Relaxed surfaces of BaSrSbGaO6 (F-43m)

Miller indices refer to the conventional cell with roughly a = 8.0 Å. A slab's termination, or an adsorbate's site, needn't be the most stable one. Unless it was free, the lattice is the bulk crystal's, which may come from another functional.

A (100) slab (3 Ba, 3 Ga, 18 O, 3 Sb and 3 Sr atoms), relaxed in r2SCAN+rVV10 with the first 10 atoms held:
30
Lattice="5.6186 0 0 0 5.6186 0 0 0 25.7364" pbc="T T F"
O 0 0 11.881
Sr 2.809 0 11.877
Ba 0 2.809 11.877
O 2.809 2.809 11.873
Sb 0 0 13.863
O 1.402 1.402 13.863
O 4.217 1.402 13.863
Ga 2.809 2.809 13.863
O 1.402 4.217 13.863
O 4.217 4.217 13.863
O 0 0 7.888
Ba 2.809 0 7.891
O 2.809 2.809 7.898
Sr 0 2.809 8.166
Ga 0 0 9.804
O 1.416 1.407 9.881
O 4.203 1.407 9.881
Sb 2.809 2.809 9.884
O 1.416 4.212 9.881
O 4.203 4.212 9.881
O 2.809 2.809 15.847
O 0 0 15.854
Ba 2.809 0 15.883
Sr 0 2.809 15.941
Ga 0 0 17.764
O 1.389 1.429 17.823
O 4.229 1.429 17.823
Sb 2.809 2.809 17.794
O 1.389 4.19 17.823
O 4.229 4.19 17.823

A (110) slab (4 Ba, 4 Ga, 24 O, 4 Sb and 4 Sr atoms), relaxed in r2SCAN+rVV10:
40
Lattice="5.6186 0 0 0 7.946 0 0 0 27.0318" pbc="T T F"
O 4.136 0.035 8.003
O 1.491 0.109 8.002
Ba 2.829 6.04 8.904
O 0.074 5.736 9.049
Sb 0.004 0.002 9.129
Sr 2.824 1.695 9.24
O 5.434 2.198 9.231
Ga 0.055 3.984 9.617
O 1.709 3.84 10.453
O 4.253 7.822 10.709
O 1.346 7.941 10.667
O 4.353 4.196 10.881
Ba 5.606 1.925 12.091
O 2.885 1.98 12.061
Sb 2.825 3.983 12.08
O 2.641 5.946 12.1
Ga 2.786 7.903 12.054
Sr 5.605 6.079 12.156
O 1.347 0.036 13.448
O 1.35 3.905 13.406
O 4.156 4.009 13.551
O 4.159 7.877 13.593
Sr 2.796 2.106 14.842
Sb 0.016 0.01 14.918
O 5.451 1.973 14.898
Ga 5.595 3.93 14.944
Ba 2.796 5.898 14.907
O 0.076 5.953 14.938
O 1.544 0.223 16.117
O 1.444 3.849 16.289
O 4.155 3.968 16.331
O 4.518 7.813 16.545
Ga 2.864 0.011 17.381
Sr 0.015 5.668 17.758
O 2.624 6.171 17.767
O 2.883 1.763 17.949
Sb 2.813 3.975 17.87
Ba 0.02 2.067 18.094
O 1.327 4.008 18.996
O 4.301 4.082 18.997

A (211) slab (7 Ba, 7 Ga, 42 O, 7 Sb and 7 Sr atoms), relaxed in r2SCAN+rVV10 with the first 26 atoms held:
70
Lattice="5.6186 0 0 0 13.7628 0 0 0 27.1569" pbc="T T F"
Sb 2.809 0 11.957
O 0 3.443 11.953
Ba 2.809 3.441 11.957
Ga 2.809 6.881 11.957
O 0 10.32 11.96
Sr 2.809 10.322 11.957
O 1.407 1.145 12.766
O 4.211 1.145 12.766
O 1.402 8.031 12.769
O 4.217 8.031 12.769
Ga 0 2.294 13.578
Sr 0 5.735 13.578
O 2.809 5.732 13.582
Sb 0 9.175 13.578
Ba 0 12.616 13.578
O 2.809 12.618 13.575
O 1.407 3.443 14.391
O 4.211 3.443 14.391
O 1.402 10.32 14.388
O 4.217 10.32 14.388
O 0 1.145 15.204
Sr 2.809 1.147 15.2
Sb 2.809 4.588 15.2
O 0 8.031 15.197
Ba 2.809 8.028 15.2
Ga 2.809 11.469 15.2
O 2.831 1.397 7.474
O 2.67 8.013 7.474
Ba 2.856 12.907 8.316
Sr 2.779 5.758 8.773
O 0.021 5.856 8.813
Sb 2.819 9.269 8.81
O 5.613 12.951 8.841
Ga 2.805 2.402 8.873
O 4.342 10.284 9.209
O 1.378 3.421 9.501
O 4.152 3.523 9.493
O 1.451 10.386 9.454
Ga 0.011 11.724 10.186
Sr 0.013 1.129 10.337
O 2.842 1.097 10.312
Sb 5.612 4.614 10.279
O 2.841 8.04 10.303
Ba 0.016 8.021 10.35
O 1.444 5.744 11.131
O 4.218 5.766 11.164
O 4.13 12.52 11.167
O 1.403 12.616 11.206
O 1.366 5.716 15.967
O 4.155 5.791 15.966
O 1.448 12.635 15.981
O 4.201 12.569 16.009
Sr 0.047 10.47 16.642
O 2.823 3.462 16.808
O 2.669 10.341 16.943
Sb 0.003 13.721 16.854
Ba 0.006 3.479 16.964
Ga 5.609 6.741 16.959
O 1.423 1.106 17.632
O 4.168 1.078 17.622
O 4.658 8.407 17.699
O 1.816 7.684 17.94
Ga 2.807 2.18 18.252
O 0.021 12.431 18.294
O 5.411 5.623 18.375
Sb 3.01 9.063 18.368
Sr 2.894 5.41 18.644
Ba 2.803 12.578 18.651
O 2.781 3.271 19.587
O 2.984 10.168 19.832

A (210) slab (6 Ba, 6 Ga, 36 O, 6 Sb and 6 Sr atoms), relaxed in r2SCAN+rVV10 with the first 30 atoms held:
60
Lattice="7.946 0 0 -3.973 8.8839 0 0 0 27.3438" pbc="T T F"
O 3.973 4.444 11.447
Ga 0 0 11.45
O 1.99 0 11.45
Sb 3.973 0 11.45
O 5.956 0 11.45
O 0 4.44 11.454
O 0 1.78 12.34
O 3.973 1.773 12.337
Sr -1.986 6.219 12.338
Ba 1.986 6.219 12.338
Sb 0 3.554 13.227
O 1.983 3.554 13.227
Ga 3.973 3.554 13.227
O 5.963 3.554 13.227
O 0 7.997 13.223
O 3.973 7.994 13.23
Ba 1.986 0.888 14.115
Sr 5.959 0.888 14.115
O 0 5.327 14.113
O 3.973 5.334 14.117
O 0 2.667 15
O 3.973 2.663 15.007
O -1.99 7.107 15.004
Ga 0 7.107 15.004
O 1.99 7.107 15.004
Sb 3.973 7.107 15.004
O 3.973 0.003 15.894
Ba -1.986 4.442 15.892
Sr 1.986 4.442 15.892
O 3.973 8.88 15.89
O 3.883 6.551 8.038
Ba -2.126 8.114 8.788
O 3.867 3.53 8.908
Sr 2.152 7.994 9.054
O -1.8 5.306 9.437
Sb 3.95 5.307 9.5
O 1.766 5.367 9.51
O -0.023 0.751 9.666
O 3.997 0.775 9.668
Ga -0.025 5.423 9.897
Ba 5.923 2.613 10.38
O -0.05 7.141 10.538
Sr 2.167 2.638 10.567
O 4.023 6.975 10.641
Ga 0.001 1.837 16.65
O 1.881 1.671 16.789
O 6.038 1.728 16.757
O 0.033 6.218 16.789
O 3.973 6.348 16.828
Sb 3.946 1.763 16.852
O 3.86 3.591 17.433
O 0.068 3.596 17.733
Sr -1.748 7.992 17.681
Ba 1.91 8.083 17.896
Ga 3.969 5.155 18.313
O 3.921 0.761 18.452
Sb 0.023 5.319 18.544
O -2.14 5.442 18.584
O 2.131 5.439 18.629
O -0.036 6.92 19.485

A (111) slab (6 Ba, 6 Ga, 36 O, 6 Sb and 6 Sr atoms), relaxed in r2SCAN+rVV10 with the first 22 atoms held:
60
Lattice="5.6186 0 0 0 9.7318 0 0 0 29.5628" pbc="T T F"
Ga 0 0 12.488
Ga 2.809 4.866 12.488
O 1.407 0.813 13.637
O 4.211 0.813 13.637
Sr 0 3.244 13.635
O 2.809 3.241 13.637
O 1.402 5.678 13.637
O 4.217 5.678 13.637
O 0 8.107 13.637
Sr 2.809 8.11 13.635
Sb 2.809 1.622 14.781
Sb 0 6.488 14.781
Ba 0 0 15.928
O 2.809 0.003 15.926
O 1.407 2.431 15.926
O 4.211 2.431 15.926
O 0 4.869 15.926
Ba 2.809 4.866 15.928
O 1.402 7.297 15.926
O 4.217 7.297 15.926
Ga 0 3.244 17.075
Ga 2.809 8.11 17.075
Ga 0.169 6.574 8.512
O 1.9 6.875 8.701
O 5.338 4.924 8.943
O 4.579 7.786 8.91
O 2.556 9.643 9.031
Sr 0.037 0.366 9.06
O 1.372 2.57 9.102
Sr 2.826 4.483 9.132
O 4.224 2.435 9.168
Sb 2.853 8.126 10.09
Sb 5.6 3.255 10.197
O 2.919 6.474 11.173
Ba 2.798 1.578 11.254
O 1.378 4.169 11.325
O 1.358 8.768 11.313
O 0.045 1.63 11.402
O 4.236 4.074 11.402
O 4.169 8.921 11.37
Ba 5.615 6.507 11.486
Sr 0.057 6.457 17.964
O 5.541 1.63 18.146
O 1.444 4.043 18.155
O 4.339 4.252 18.327
O 2.722 6.492 18.332
O 4.275 8.697 18.263
O 1.38 8.836 18.265
Sr 2.747 1.698 18.394
Sb 5.568 0.026 19.339
Sb 2.764 4.859 19.411
O 4.128 0.79 20.324
O 1.329 0.846 20.366
O 2.796 3.288 20.438
O 1.144 5.535 20.469
Ba 5.555 3.017 20.665
Ba 2.729 8.459 20.671
O 3.811 5.822 20.917
O 5.604 8.255 20.852
Ga 5.414 6.521 20.962

A (100) slab (5 Ba, 5 Ga, 30 O, 5 Sb and 5 Sr atoms), relaxed in r2SCAN+rVV10 with the first 20 atoms held:
50
Lattice="5.6186 0 0 0 5.6186 0 0 0 33.6823" pbc="T T F"
Sb 0 0 13.863
O 1.402 1.402 13.863
O 4.217 1.402 13.863
Ga 2.809 2.809 13.863
O 1.402 4.217 13.863
O 4.217 4.217 13.863
O 0 0 15.846
Ba 2.809 0 15.85
Sr 0 2.809 15.85
O 2.809 2.809 15.854
Ga 0 0 17.836
O 1.407 1.407 17.836
O 4.211 1.407 17.836
Sb 2.809 2.809 17.836
O 1.407 4.211 17.836
O 4.211 4.211 17.836
O 0 0 19.827
Sr 2.809 0 19.823
Ba 0 2.809 19.823
O 2.809 2.809 19.819
O 0 0 7.896
Ba 2.809 0 7.899
O 2.809 2.809 7.905
Sr 0 2.809 8.177
Ga 0 0 9.809
O 1.415 1.408 9.892
O 4.204 1.408 9.892
Sb 2.809 2.809 9.89
O 1.415 4.211 9.892
O 4.204 4.211 9.892
O 0 0 11.878
Sr 2.809 0 11.888
Ba 0 2.809 11.905
O 2.809 2.809 11.877
Sb 0 0 21.802
O 1.403 1.397 21.81
O 4.216 1.397 21.81
Ga 2.809 2.809 21.802
O 1.403 4.222 21.81
O 4.216 4.222 21.81
O 0 0 23.795
Ba 2.809 0 23.827
O 2.809 2.809 23.786
Sr 0 2.809 23.88
Ga 0 0 25.704
Sb 2.809 2.809 25.733
O 1.389 1.429 25.766
O 4.229 1.429 25.766
O 1.389 4.19 25.766
O 4.229 4.19 25.766
